Relaxed point defects in Zr2S3Se3 (Pm)

Each is one defect in a periodic cell, named by the atoms that it adds and removes. Nearby atoms may have rearranged, and its site needn't be the most stable one. Unless it was free, the lattice is the bulk crystal's, which may come from another functional.

One Zr vacancy (S18Se18Zr11, charge -2), relaxed in r2SCAN+rVV10:
47
Lattice="3.9916 0 9.2144 10.4617 0 0.0363 0 11.0824 0" pbc="T T T"
Se 4.419 3.699 1.508
Se 9.661 3.7 1.518
Se 4.422 7.383 1.502
Se 9.661 7.381 1.525
Se 4.425 11.075 1.482
Se 9.651 11.08 1.497
S 2.206 0.002 1.742
S 2.201 3.695 1.74
S 2.204 7.403 1.734
S 7.436 0.004 1.758
S 7.447 3.702 1.783
S 7.448 7.393 1.788
Zr 3.302 5.547 3.227
Zr 3.301 1.826 3.266
Zr 8.58 1.831 3.284
Zr 8.564 5.542 3.257
Zr 3.299 9.257 3.268
Zr 8.577 9.259 3.291
S 11.162 1.827 4.147
S 5.932 1.885 4.136
S 5.933 9.196 4.131
S 11.167 9.255 4.15
S 5.927 5.543 4.163
S 11.161 5.543 4.163
S 3.405 0.001 5.056
S 8.486 0.006 5.072
S 3.337 3.702 5.062
S 8.541 3.703 5.095
S 3.332 7.385 5.066
S 8.54 7.385 5.096
Zr 11.149 3.568 5.859
Zr 11.155 7.517 5.863
Zr 5.936 11.077 5.926
Zr 5.93 3.683 5.989
Zr 5.925 7.404 5.986
Se 7.147 1.826 7.622
Se 7.127 5.536 7.649
Se 4.768 1.869 7.688
Se 12.314 2.042 7.727
Se 12.323 5.532 7.691
Se 4.746 5.562 7.69
Se 7.125 9.227 7.652
Se 4.748 9.251 7.67
Se 10.009 5.545 7.788
Se 10.026 8.978 7.828
Se 12.328 8.996 7.765
Se 10.017 2.145 7.862

One Zr vacancy (S18Se18Zr11, charge -4), relaxed in r2SCAN+rVV10:
47
Lattice="3.9916 0 9.2144 10.4617 0 0.0363 0 11.0824 0" pbc="T T T"
Se 4.428 3.717 1.515
Se 9.638 3.7 1.499
Se 4.433 7.38 1.496
Se 9.653 7.364 1.534
Se 4.418 11.078 1.466
Se 9.654 11.081 1.493
S 2.203 -0.001 1.744
S 7.441 0 1.748
S 2.209 3.71 1.749
S 7.433 3.712 1.813
S 2.214 7.381 1.75
S 7.445 7.386 1.814
Zr 3.293 1.824 3.262
Zr 8.588 1.824 3.286
Zr 3.309 5.541 3.261
Zr 8.577 5.54 3.293
Zr 3.292 9.251 3.265
Zr 8.59 9.263 3.293
S 5.931 1.878 4.15
S 11.155 1.881 4.109
S 5.941 9.205 4.141
S 11.184 9.202 4.112
S 5.936 5.543 4.21
S 11.166 5.536 4.208
S 3.428 0.002 5.021
S 8.464 0.007 5.051
S 3.335 3.69 5.065
S 8.543 3.684 5.109
S 3.344 7.396 5.079
S 8.55 7.403 5.096
Zr 5.916 3.647 6.038
Zr 11.132 3.552 5.984
Zr 5.946 7.441 6.032
Zr 11.191 7.521 5.978
Zr 5.937 11.078 5.99
Se 12.254 1.549 7.44
Se 10.087 9.536 7.438
Se 7.204 1.784 7.623
Se 12.338 5.354 7.649
Se 4.649 9.309 7.614
Se 4.639 1.911 7.689
Se 7.137 5.486 7.667
Se 4.729 5.618 7.686
Se 9.993 5.745 7.684
Se 7.209 9.175 7.699
Se 12.33 8.919 7.942
Se 10.018 2.165 7.975

One Zr vacancy (S18Se18Zr11, charge -1, atomic moments summing to 0.6 μB), relaxed in r2SCAN+rVV10:
47
Lattice="3.9916 0 9.2144 10.4617 0 0.0363 0 11.0824 0" pbc="T T T"
Se 4.412 3.688 1.496
Se 9.628 3.673 1.482
Se 4.414 7.391 1.493
Se 9.625 7.386 1.473
Se 4.433 11.076 1.491
Se 9.652 11.077 1.51
S 2.213 0.005 1.741
S 2.198 3.681 1.737
S 2.198 7.41 1.726
S 7.434 0.009 1.764
S 7.424 3.686 1.807
S 7.421 7.404 1.803
Zr 3.302 5.545 3.205
Zr 8.552 5.541 3.232
Zr 3.308 1.821 3.271
Zr 8.577 1.818 3.3
Zr 3.304 9.258 3.263
Zr 8.57 9.262 3.287
S 11.165 1.828 4.147
S 11.15 5.545 4.119
S 5.93 9.199 4.143
S 11.163 9.256 4.134
S 5.931 1.881 4.15
S 5.924 5.54 4.161
S 3.337 3.709 5.057
S 8.556 3.714 5.093
S 3.33 7.379 5.056
S 8.549 7.376 5.088
S 3.398 11.079 5.07
S 8.496 11.08 5.096
Zr 11.151 3.593 5.812
Zr 11.146 7.501 5.807
Zr 5.937 11.079 5.943
Zr 5.934 3.686 5.999
Zr 5.927 7.395 5.995
Se 7.143 1.831 7.626
Se 7.166 5.54 7.614
Se 12.348 5.546 7.588
Se 7.136 9.24 7.631
Se 4.778 1.871 7.71
Se 12.273 1.975 7.682
Se 4.785 5.551 7.746
Se 12.27 9.116 7.665
Se 4.769 9.223 7.707
Se 10.038 8.815 7.938
Se 10.042 2.295 7.954
Se 10.067 5.56 7.951

One Zr vacancy (S18Se18Zr11, charge -3, atomic moments summing to 0.7 μB), loosely relaxed in r2SCAN+rVV10:
47
Lattice="3.9916 0 9.2144 10.4617 0 0.0363 0 11.0824 0" pbc="T T T"
Se 4.415 -0.001 1.48
Se 4.42 3.692 1.506
Se 9.647 3.701 1.512
Se 4.425 7.387 1.508
Se 9.658 7.371 1.527
Se 9.662 11.078 1.512
S 2.198 0.004 1.751
S 2.202 3.694 1.755
S 7.438 3.707 1.801
S 2.207 7.394 1.761
S 7.448 7.393 1.798
S 7.446 11.08 1.761
Zr 3.305 5.534 3.247
Zr 3.29 1.823 3.276
Zr 8.589 1.827 3.29
Zr 8.571 5.543 3.279
Zr 3.289 9.263 3.276
Zr 8.589 9.257 3.3
S 5.931 1.889 4.138
S 11.151 1.866 4.141
S 5.936 9.194 4.144
S 11.179 9.217 4.142
S 5.93 5.536 4.166
S 11.165 5.539 4.21
S 3.415 0.007 5.049
S 8.477 0.003 5.066
S 3.336 3.692 5.069
S 8.541 3.695 5.101
S 3.339 7.389 5.071
S 8.545 7.393 5.1
Zr 5.938 0.007 5.935
Zr 11.135 3.557 5.963
Zr 5.926 3.679 5.999
Zr 5.932 7.394 5.993
Zr 11.181 7.521 5.958
Se 12.287 1.693 7.55
Se 7.182 1.796 7.599
Se 12.34 5.439 7.629
Se 4.701 9.304 7.603
Se 10.056 9.395 7.585
Se 4.739 1.918 7.694
Se 7.132 5.489 7.661
Se 4.735 5.599 7.688
Se 9.988 5.668 7.677
Se 7.129 9.171 7.67
Se 10.014 2.081 7.937
Se 12.343 9.009 7.882

One Se vacancy (S18Se17Zr12, charge -2), loosely relaxed in r2SCAN+rVV10:
47
Lattice="3.9916 0 9.2144 10.4617 0 0.0363 0 11.0824 0" pbc="T T T"
Se 5.05 9.261 1.363
Se 4.31 3.694 1.518
Se 9.625 3.695 1.499
Se 9.867 0.05 1.638
Se 9.863 7.335 1.633
S 7.56 7.434 1.677
S 7.558 11.039 1.68
S 2.396 0.146 1.796
S 2.106 3.697 1.798
S 7.406 3.697 1.758
S 2.414 7.245 1.787
Zr 3.371 9.233 3.14
Zr 8.536 1.821 3.229
Zr 8.536 5.572 3.229
Zr 8.623 9.237 3.208
Zr 3.207 1.84 3.295
Zr 3.207 5.551 3.296
S 5.859 1.798 4.103
S 5.859 5.591 4.098
S 11.103 1.891 4.23
S 11.102 5.498 4.234
S 5.968 9.234 4.235
S 11.152 9.236 4.159
S 8.527 0.01 5.08
S 3.239 3.695 5.144
S 8.488 3.698 5.072
S 3.309 7.416 5.095
S 8.528 7.384 5.08
S 3.309 11.059 5.096
Zr 5.863 3.697 5.936
Zr 5.898 7.411 5.997
Zr 11.142 7.401 5.983
Zr 5.894 11.053 6.001
Zr 11.142 11.075 5.98
Zr 11.093 3.691 6.086
Se 9.881 9.251 7.496
Se 7.107 1.86 7.587
Se 7.102 5.507 7.601
Se 12.332 1.818 7.677
Se 4.73 1.88 7.711
Se 4.724 5.544 7.707
Se 12.327 5.549 7.677
Se 4.681 9.245 7.669
Se 7.06 9.224 7.745
Se 12.254 9.23 7.746
Se 9.942 1.822 7.779
Se 9.937 5.597 7.769

One Se vacancy (S18Se17Zr12, charge -1, atomic moments summing to 0.7 μB), loosely relaxed in r2SCAN+rVV10:
47
Lattice="3.9916 0 9.2144 10.4617 0 0.0363 0 11.0824 0" pbc="T T T"
Se 4.305 3.691 1.515
Se 9.629 3.693 1.49
Se 5.124 9.24 1.466
Se 9.891 0.045 1.632
Se 9.89 7.34 1.63
S 7.604 7.404 1.655
S 7.605 11.074 1.655
S 2.427 0.112 1.792
S 2.098 3.695 1.783
S 7.412 3.698 1.76
S 2.426 7.282 1.794
Zr 8.549 1.832 3.229
Zr 8.55 5.563 3.228
Zr 3.293 9.236 3.223
Zr 8.633 9.238 3.19
Zr 3.194 1.855 3.293
Zr 3.195 5.533 3.293
S 5.852 1.8 4.088
S 5.851 5.591 4.079
S 11.105 1.892 4.229
S 11.104 5.497 4.234
S 5.943 9.236 4.162
S 11.138 9.238 4.187
S 8.518 0.002 5.071
S 3.239 3.696 5.144
S 8.487 3.698 5.073
S 3.294 7.396 5.108
S 8.519 7.392 5.071
S 3.293 11.081 5.111
Zr 5.863 3.7 5.927
Zr 11.123 0.012 6.002
Zr 5.89 7.386 5.984
Zr 11.122 7.385 6.004
Zr 5.888 11.08 5.987
Zr 11.087 3.691 6.092
Se 9.878 9.252 7.547
Se 7.106 1.862 7.577
Se 7.104 5.511 7.586
Se 4.672 9.245 7.628
Se 12.326 1.827 7.688
Se 4.728 1.873 7.698
Se 4.726 5.545 7.702
Se 12.323 5.546 7.682
Se 7.054 9.222 7.722
Se 12.258 9.234 7.733
Se 9.936 1.824 7.792
Se 9.934 5.585 7.785

One S vacancy (S17Se18Zr12, charge +2), loosely relaxed in r2SCAN+rVV10:
47
Lattice="3.9916 0 9.2144 10.4617 0 0.0363 0 11.0824 0" pbc="T T T"
Se 4.442 3.732 1.442
Se 4.43 0.002 1.493
Se 9.634 3.68 1.496
Se 4.443 7.339 1.457
Se 9.633 7.4 1.491
Se 9.65 11.074 1.504
S 2.207 3.747 1.699
S 2.206 7.345 1.704
S 7.429 0.005 1.778
S 7.421 3.689 1.786
S 7.419 7.408 1.781
S 2.216 0.02 1.875
Zr 3.333 1.984 3.129
Zr 3.326 9.117 3.122
Zr 8.554 1.844 3.238
Zr 8.55 9.24 3.239
Zr 3.328 5.537 3.253
Zr 8.549 5.549 3.252
S 5.833 1.778 4.198
S 11.247 1.791 4.214
S 5.922 5.541 4.156
S 11.168 5.544 4.172
S 5.827 9.307 4.201
S 11.239 9.297 4.208
S 8.542 0.004 5.119
S 3.32 3.671 5.067
S 8.551 3.677 5.075
S 3.323 7.419 5.058
S 8.553 7.415 5.079
Zr 5.922 3.704 5.995
Zr 11.152 3.702 6.014
Zr 5.926 7.376 5.996
Zr 11.153 7.384 6.013
Zr 6.111 0.001 6.071
Zr 10.96 0.001 6.077
Se 4.728 1.821 7.641
Se 12.35 1.792 7.633
Se 7.143 5.53 7.626
Se 12.382 9.277 7.6
Se 7.132 1.894 7.716
Se 9.951 1.907 7.743
Se 12.367 5.536 7.655
Se 4.749 5.551 7.701
Se 9.975 5.556 7.706
Se 7.164 9.17 7.681
Se 4.759 9.288 7.676
Se 9.983 9.214 7.78

One S vacancy (S17Se18Zr12, charge +4), loosely relaxed in r2SCAN+rVV10:
47
Lattice="3.9916 0 9.2144 10.4617 0 0.0363 0 11.0824 0" pbc="T T T"
Se 4.441 3.74 1.438
Se 4.448 7.349 1.433
Se 4.435 0.004 1.46
Se 9.624 3.681 1.486
Se 9.628 7.4 1.489
Se 9.639 11.074 1.507
S 2.206 3.759 1.692
S 2.214 7.354 1.686
S 2.223 0.009 1.847
S 7.413 3.681 1.791
S 7.417 7.403 1.787
S 7.422 11.08 1.797
Zr 3.332 1.972 3.097
Zr 3.343 9.116 3.103
Zr 8.555 1.84 3.232
Zr 3.335 5.547 3.233
Zr 8.546 5.537 3.241
Zr 8.552 9.224 3.242
S 5.918 5.542 4.146
S 11.162 5.563 4.148
S 5.816 1.774 4.199
S 11.229 1.789 4.191
S 5.831 9.311 4.198
S 11.246 9.311 4.198
S 3.309 3.661 5.049
S 8.533 0.001 5.14
S 8.553 3.671 5.09
S 3.317 7.421 5.055
S 8.557 7.4 5.096
Zr 11.142 3.744 5.925
Zr 10.934 0.024 6.014
Zr 5.912 3.704 5.956
Zr 5.913 7.371 5.962
Zr 11.148 7.424 5.951
Zr 6.104 0.004 6.053
Se 12.389 1.75 7.626
Se 7.159 1.919 7.686
Se 7.123 5.535 7.65
Se 12.367 5.495 7.676
Se 7.113 9.176 7.731
Se 4.736 9.301 7.696
Se 12.339 9.269 7.68
Se 4.787 1.838 7.753
Se 10.013 5.527 7.766
Se 4.76 5.57 7.757
Se 9.977 9.185 7.79
Se 10.041 1.894 7.868

One S vacancy (S17Se18Zr12, charge -2), relaxed in r2SCAN+rVV10:
47
Lattice="3.9916 0 9.2144 10.4617 0 0.0363 0 11.0824 0" pbc="T T T"
S 1.54 1.837 1.387
Se 4.526 7.386 1.541
Se 9.719 7.386 1.509
Se 9.731 0.116 1.574
Se 9.727 3.573 1.572
Se 4.137 3.822 1.605
Se 4.16 10.956 1.615
S 7.428 10.985 1.745
S 7.426 3.791 1.75
S 2.314 7.391 1.767
S 7.504 7.391 1.763
Zr 3.151 1.849 3.112
Zr 8.484 1.845 3.216
Zr 8.601 5.511 3.24
Zr 8.601 9.266 3.24
Zr 3.421 5.552 3.298
Zr 3.425 9.226 3.299
S 5.941 1.845 4.123
S 11.224 5.51 4.155
S 5.983 5.569 4.187
S 5.984 9.197 4.193
S 11.225 9.262 4.151
S 11.095 1.844 4.277
S 3.297 0.025 5.067
S 3.299 3.671 5.067
S 8.571 3.696 5.095
S 8.615 7.389 5.083
S 8.568 11.081 5.095
S 3.399 7.39 5.157
Zr 5.949 0.015 5.951
Zr 11.168 0.012 6.034
Zr 5.954 3.679 5.952
Zr 11.168 3.676 6.038
Zr 5.977 7.379 6.043
Zr 11.211 7.392 5.99
Se 4.724 1.858 7.53
Se 7.102 1.841 7.647
Se 7.186 5.51 7.646
Se 12.335 1.834 7.733
Se 9.95 1.857 7.749
Se 12.411 5.537 7.652
Se 10.027 5.569 7.735
Se 7.171 9.238 7.654
Se 10.012 9.238 7.724
Se 12.397 9.219 7.673
Se 4.787 9.274 7.724
Se 4.804 5.521 7.75

One S vacancy (S17Se18Zr12, charge +1, atomic moments summing to 0.5 μB), loosely relaxed in r2SCAN+rVV10:
47
Lattice="3.9916 0 9.2144 10.4617 0 0.0363 0 11.0824 0" pbc="T T T"
Se 4.414 0.001 1.485
Se 4.434 3.698 1.495
Se 9.647 3.688 1.498
Se 4.437 7.379 1.498
Se 9.648 7.392 1.495
Se 9.655 11.077 1.507
S 2.207 3.697 1.748
S 2.208 7.396 1.75
S 2.2 0.011 1.842
S 7.431 0.007 1.77
S 7.429 3.698 1.772
S 7.43 7.399 1.768
Zr 3.335 1.893 3.207
Zr 8.554 1.851 3.239
Zr 3.333 9.201 3.201
Zr 8.552 9.235 3.239
Zr 3.322 5.542 3.254
Zr 8.552 5.548 3.254
S 5.878 1.809 4.179
S 11.21 1.812 4.197
S 5.926 5.543 4.158
S 11.164 5.542 4.178
S 5.876 9.273 4.177
S 11.208 9.276 4.199
S 8.541 0.004 5.097
S 3.322 3.677 5.077
S 8.551 3.686 5.081
S 3.324 7.413 5.073
S 8.555 7.406 5.083
Zr 11.021 0.003 6.024
Zr 5.928 3.702 5.994
Zr 11.15 3.693 6.014
Zr 5.93 7.384 5.997
Zr 11.151 7.387 6.014
Zr 6.035 11.08 6.007
Se 4.725 1.82 7.624
Se 12.356 1.795 7.622
Se 7.143 5.534 7.637
Se 12.378 9.28 7.592
Se 7.127 1.87 7.685
Se 9.956 1.884 7.731
Se 12.365 5.534 7.657
Se 4.752 5.554 7.704
Se 9.973 5.553 7.712
Se 7.149 9.201 7.666
Se 4.745 9.283 7.654
Se 9.979 9.228 7.753

One interstitial Zr atom (S18Se18Zr13, charge +2), loosely relaxed in r2SCAN+rVV10:
49
Lattice="3.9916 0 9.2144 10.4617 0 0.0363 0 11.0824 0" pbc="T T T"
Se 9.602 0.21 1.439
Se 9.593 7.185 1.448
Zr 0.693 9.236 1.351
Se 4.414 3.691 1.506
S 2.264 0.088 1.645
Se 9.607 3.695 1.563
S 2.258 7.306 1.644
Se 4.54 7.396 1.583
Se 4.535 11.065 1.578
S 2.194 3.699 1.767
S 7.385 3.699 1.784
S 7.345 7.429 1.84
S 7.359 11.056 1.835
Zr 3.319 1.882 3.265
Zr 8.492 1.889 3.309
Zr 3.317 5.51 3.265
Zr 8.487 5.508 3.307
Zr 3.41 9.236 3.284
Zr 8.479 9.237 3.297
S 11.137 9.234 4.083
S 5.908 1.861 4.199
S 11.131 1.851 4.177
S 5.904 5.524 4.207
S 11.128 5.543 4.172
S 5.894 9.236 4.247
S 3.285 0.01 5.082
S 8.531 0.002 5.109
S 3.305 3.694 5.103
S 8.514 3.701 5.144
S 3.286 7.382 5.081
S 8.527 7.396 5.113
Zr 5.897 0.046 6.016
Zr 11.116 0.035 6.027
Zr 11.126 3.698 6.022
Zr 5.896 7.348 6.019
Zr 11.114 7.346 6.028
Zr 5.902 3.689 6.058
Se 12.328 9.226 7.602
Se 4.715 1.846 7.736
Se 7.111 1.834 7.692
Se 9.949 1.862 7.732
Se 12.337 1.85 7.667
Se 4.718 5.545 7.735
Se 7.113 5.548 7.681
Se 9.953 5.546 7.746
Se 12.342 5.536 7.665
Se 4.658 9.246 7.746
Se 7.094 9.237 7.66
Se 9.938 9.244 7.735

One interstitial Zr atom (S18Se18Zr13, charge +4), relaxed in r2SCAN+rVV10:
49
Lattice="3.9916 0 9.2144 10.4617 0 0.0363 0 11.0824 0" pbc="T T T"
Se 9.422 7.388 1.381
Se 4.449 0.007 1.467
Se 9.641 0.019 1.527
Se 4.457 3.675 1.468
Se 9.643 3.675 1.525
S 2.371 7.389 1.587
Se 4.606 7.382 1.568
S 2.231 0.011 1.717
S 2.239 3.687 1.716
S 7.412 11.016 1.748
S 7.415 3.766 1.751
S 7.352 7.392 2.296
Zr 3.346 1.845 3.209
Zr 8.479 1.848 3.207
Zr 3.369 5.493 3.207
Zr 3.359 9.278 3.202
Zr 8.569 5.383 3.393
Zr 8.565 9.398 3.392
S 11.138 1.843 4.082
S 11.173 5.478 4.085
S 11.163 9.279 4.095
S 5.91 1.84 4.194
S 5.925 5.485 4.234
S 5.905 9.291 4.227
S 3.315 7.389 5.01
S 3.284 0.004 5.079
S 3.294 3.686 5.077
S 8.565 7.394 5.097
S 8.538 0.086 5.152
S 8.54 3.607 5.153
Zr 11.147 7.368 5.734
Zr 11.156 0.096 5.897
Zr 11.163 3.59 5.899
Zr 5.883 7.387 6.003
Zr 5.868 0.02 6.071
Zr 5.871 3.655 6.065
Se 12.363 1.777 7.619
Se 9.803 5.616 7.56
Se 7.119 9.142 7.638
Se 12.398 9.118 7.558
Se 7.099 1.781 7.714
Se 9.978 1.924 7.68
Se 12.33 5.481 7.68
Se 4.631 5.672 7.668
Se 9.864 9.359 7.728
Se 4.713 1.919 7.786
Se 7.04 5.458 7.777
Se 4.713 9.333 7.85
Zr 11.01 7.396 9.083

One interstitial Zr atom (S18Se18Zr13, charge -2), loosely relaxed in r2SCAN+rVV10:
49
Lattice="3.9916 0 9.2144 10.4617 0 0.0363 0 11.0824 0" pbc="T T T"
Zr 1.035 9.237 0.845
Se 4.465 3.693 1.496
Se 9.622 3.694 1.509
Se 9.722 7.416 1.508
Se 9.729 11.072 1.508
S 2.308 0.029 1.748
Se 4.838 0.026 1.668
S 2.307 7.365 1.742
Se 4.836 7.357 1.665
S 7.126 0.045 1.785
S 2.25 3.695 1.768
S 7.408 3.692 1.768
S 7.119 7.345 1.796
Zr 8.401 9.238 3.065
Zr 3.381 1.816 3.24
Zr 8.511 1.787 3.22
Zr 3.383 5.569 3.239
Zr 8.511 5.6 3.213
Zr 3.502 9.24 3.177
S 11.187 9.234 4.115
S 5.944 1.844 4.248
S 11.154 1.834 4.162
S 5.939 5.53 4.247
S 11.159 5.553 4.152
S 5.952 9.234 4.241
S 8.547 3.703 5.045
S 8.515 7.435 5.034
S 8.519 11.039 5.039
S 3.33 -0.001 5.072
S 3.341 3.694 5.066
S 3.334 7.395 5.063
Zr 5.939 3.692 6.041
Zr 11.153 3.699 5.968
Zr 11.134 7.423 5.984
Zr 11.131 11.039 5.995
Zr 5.915 7.422 6.073
Zr 5.914 11.048 6.077
Se 4.348 9.229 7.469
Se 9.803 9.225 7.511
Se 12.361 1.856 7.625
Se 12.357 5.561 7.638
Se 7.146 1.845 7.687
Se 9.971 1.842 7.689
Se 4.738 5.527 7.744
Se 9.966 5.53 7.684
Se 7.139 5.569 7.693
Se 12.274 9.233 7.656
Se 4.744 1.829 7.758
Se 7.055 9.25 7.917

One interstitial Zr atom (S18Se18Zr13, charge -4), loosely relaxed in r2SCAN+rVV10:
49
Lattice="3.9916 0 9.2144 10.4617 0 0.0363 0 11.0824 0" pbc="T T T"
Zr 2.654 9.236 0.421
Se 4.378 3.698 1.495
Se 9.641 3.696 1.486
Se 4.511 7.521 1.532
Se 4.523 10.963 1.526
Se 9.768 0.001 1.618
Se 9.783 7.387 1.623
S 2.168 3.695 1.737
S 7.413 3.698 1.734
S 7.383 0.02 1.752
S 7.381 7.367 1.755
S 1.764 7.397 1.875
S 1.764 11.065 1.879
Zr 3.256 1.694 3.146
Zr 8.53 1.808 3.205
Zr 8.534 5.589 3.204
Zr 3.252 5.695 3.155
Zr 8.51 9.233 3.173
Zr 3.227 9.243 3.306
S 5.916 1.807 4.159
S 11.128 1.852 4.216
S 11.136 5.542 4.22
S 5.911 5.565 4.16
S 5.911 9.231 4.185
S 11.102 9.235 4.262
S 8.566 0.033 5.046
S 3.314 3.696 4.969
S 8.568 7.359 5.048
S 3.317 0.048 5.125
S 8.531 3.701 5.055
S 3.317 7.355 5.123
Zr 5.899 3.694 5.932
Zr 11.164 3.692 6.003
Zr 5.935 7.416 6.009
Zr 5.938 11.053 6.017
Zr 11.189 7.423 6.077
Zr 11.184 11.056 6.067
Se 7.549 9.238 7.196
Se 7.144 1.878 7.619
Se 7.146 5.542 7.627
Se 4.74 1.847 7.702
Se 9.972 1.837 7.749
Se 12.383 1.88 7.67
Se 4.745 5.512 7.708
Se 9.977 5.531 7.74
Se 12.39 5.533 7.669
Se 4.703 9.215 7.731
Se 10.037 9.24 7.692
Se 12.452 9.251 7.678

One interstitial Zr atom (S18Se18Zr13, charge +3, atomic moments summing to 0.7 μB), loosely relaxed in r2SCAN+rVV10:
49
Lattice="3.9916 0 9.2144 10.4617 0 0.0363 0 11.0824 0" pbc="T T T"
Zr 0.719 9.234 1.28
Se 9.536 0.208 1.387
Se 9.53 7.178 1.397
Se 4.421 3.691 1.513
Se 4.508 7.394 1.536
Se 4.506 11.064 1.532
Se 9.616 3.693 1.565
S 2.265 0.099 1.656
S 2.264 7.293 1.653
S 2.201 3.698 1.773
S 7.394 3.702 1.789
S 7.363 7.452 1.863
S 7.369 11.038 1.859
Zr 3.328 1.9 3.281
Zr 8.501 1.905 3.322
Zr 3.325 5.493 3.282
Zr 8.495 5.49 3.324
Zr 3.413 9.237 3.308
Zr 8.482 9.24 3.378
S 11.136 9.231 4.054
S 5.912 1.865 4.191
S 11.135 1.851 4.18
S 5.911 5.521 4.204
S 11.132 5.544 4.167
S 5.908 9.238 4.237
S 3.294 0.008 5.079
S 8.53 0.018 5.128
S 3.31 3.695 5.116
S 3.295 7.383 5.08
S 8.528 7.382 5.131
S 8.517 3.699 5.157
Zr 11.119 0.032 6.027
Zr 5.902 0.066 6.017
Zr 11.127 3.704 6.027
Zr 5.903 7.335 6.023
Zr 11.118 7.342 6.026
Zr 5.904 3.684 6.064
Se 12.321 9.22 7.609
Se 7.114 1.835 7.7
Se 12.342 1.849 7.658
Se 4.717 1.852 7.744
Se 9.955 1.862 7.732
Se 4.719 5.549 7.736
Se 7.115 5.535 7.687
Se 12.345 5.533 7.664
Se 9.958 5.557 7.75
Se 7.083 9.237 7.673
Se 9.929 9.244 7.72
Se 4.636 9.255 7.721

One interstitial Zr atom (S18Se18Zr13, charge +1, atomic moments summing to 0.7 μB), loosely relaxed in r2SCAN+rVV10:
49
Lattice="3.9916 0 9.2144 10.4617 0 0.0363 0 11.0824 0" pbc="T T T"
Zr 0.747 9.25 1.292
Se 9.647 0.155 1.517
Se 4.422 3.69 1.496
Se 9.582 3.694 1.545
Se 9.626 7.239 1.52
S 2.292 0.041 1.706
Se 4.735 0.001 1.674
S 2.281 7.344 1.689
Se 4.698 7.38 1.655
S 7.173 0.01 1.845
S 2.204 3.695 1.765
S 7.363 3.704 1.77
S 7.193 7.391 1.844
Zr 3.469 9.246 3.237
Zr 8.392 9.246 3.213
Zr 3.34 1.862 3.254
Zr 8.458 1.863 3.275
Zr 3.334 5.523 3.259
Zr 8.463 5.529 3.284
S 11.122 9.237 4.077
S 11.128 1.847 4.167
S 5.903 1.889 4.22
S 5.899 5.498 4.214
S 11.125 5.542 4.172
S 5.899 9.231 4.298
S 3.294 0.007 5.085
S 3.301 3.69 5.098
S 8.511 3.698 5.121
S 3.292 7.386 5.078
S 8.51 7.408 5.091
S 8.512 11.076 5.088
Zr 11.114 0.022 5.996
Zr 5.899 0.076 6.019
Zr 11.125 3.688 6.009
Zr 5.898 7.309 6.016
Zr 11.108 7.369 5.997
Zr 5.901 3.697 6.071
Se 12.335 5.546 7.642
Se 7.083 9.227 7.64
Se 12.309 9.227 7.602
Se 7.115 1.846 7.705
Se 12.334 1.831 7.656
Se 9.949 1.851 7.718
Se 7.115 5.536 7.704
Se 9.95 5.555 7.718
Se 4.644 9.241 7.71
Se 9.926 9.255 7.723
Se 4.717 1.865 7.758
Se 4.714 5.538 7.762

One interstitial Zr atom (S18Se18Zr13, charge -1, atomic moments summing to 0.7 μB), loosely relaxed in r2SCAN+rVV10:
49
Lattice="3.9916 0 9.2144 10.4617 0 0.0363 0 11.0824 0" pbc="T T T"
Zr 0.977 9.236 0.911
Se 9.714 0.002 1.505
Se 4.456 3.693 1.487
Se 9.622 3.691 1.503
Se 9.716 7.392 1.518
Se 4.835 0.021 1.677
S 2.309 7.382 1.745
Se 4.834 7.362 1.672
S 2.301 0.009 1.757
S 7.124 0.043 1.789
S 2.24 3.697 1.759
S 7.408 3.694 1.757
S 7.123 7.35 1.8
Zr 8.407 9.239 3.079
Zr 3.372 1.83 3.235
Zr 8.51 1.804 3.22
Zr 3.375 5.558 3.236
Zr 8.513 5.584 3.216
Zr 3.512 9.238 3.193
S 11.175 9.234 4.118
S 11.153 1.839 4.155
S 5.938 1.862 4.231
S 5.938 5.518 4.232
S 11.159 5.548 4.15
S 5.955 9.234 4.244
S 8.519 7.423 5.041
S 8.522 11.05 5.043
S 3.331 0.008 5.069
S 3.339 3.693 5.067
S 8.545 3.699 5.052
S 3.332 7.386 5.064
Zr 5.923 0.003 6.042
Zr 5.938 3.691 6.046
Zr 11.151 3.697 5.973
Zr 5.923 7.384 6.04
Zr 11.127 7.407 5.979
Zr 11.126 11.058 5.983
Se 4.413 9.236 7.483
Se 12.366 1.846 7.618
Se 12.356 5.554 7.635
Se 9.818 9.234 7.563
Se 7.155 1.838 7.673
Se 9.981 1.848 7.704
Se 4.742 5.545 7.738
Se 9.969 5.54 7.689
Se 7.143 5.552 7.682
Se 12.266 9.234 7.68
Se 4.755 1.837 7.758
Se 7.058 9.238 7.843

One interstitial Zr atom (S18Se18Zr13, charge -3, atomic moments summing to 0.7 μB), loosely relaxed in r2SCAN+rVV10:
49
Lattice="3.9916 0 9.2144 10.4617 0 0.0363 0 11.0824 0" pbc="T T T"
Zr 2.661 9.236 0.422
Se 4.373 3.698 1.466
Se 9.633 3.697 1.483
Se 9.772 7.392 1.617
Se 4.523 7.527 1.555
Se 4.534 10.953 1.553
Se 9.756 11.079 1.612
S 7.387 0.021 1.747
S 2.157 3.695 1.709
S 7.408 3.699 1.737
S 7.386 7.372 1.75
S 1.76 7.415 1.893
S 1.759 11.046 1.899
Zr 3.252 1.739 3.138
Zr 3.25 5.651 3.148
Zr 8.53 1.809 3.203
Zr 8.533 5.588 3.202
Zr 8.514 9.235 3.174
Zr 3.247 9.24 3.343
S 5.908 1.815 4.157
S 11.13 1.854 4.212
S 11.135 5.536 4.218
S 5.904 5.569 4.155
S 5.914 9.231 4.191
S 11.109 9.235 4.271
S 8.564 0.031 5.048
S 3.312 3.693 4.973
S 8.567 7.361 5.05
S 3.313 0.066 5.108
S 8.527 3.7 5.054
S 3.313 7.333 5.111
Zr 5.902 3.697 5.933
Zr 11.157 3.691 6.005
Zr 5.941 7.41 6.007
Zr 5.938 11.056 6.007
Zr 11.181 7.418 6.077
Zr 11.179 11.057 6.068
Se 7.554 9.241 7.205
Se 7.143 1.868 7.609
Se 7.147 5.543 7.621
Se 4.745 1.849 7.699
Se 12.38 1.875 7.671
Se 4.748 5.523 7.703
Se 9.98 5.532 7.742
Se 12.385 5.534 7.67
Se 4.709 9.218 7.729
Se 10.044 9.241 7.7
Se 12.458 9.247 7.675
Se 9.978 1.835 7.75
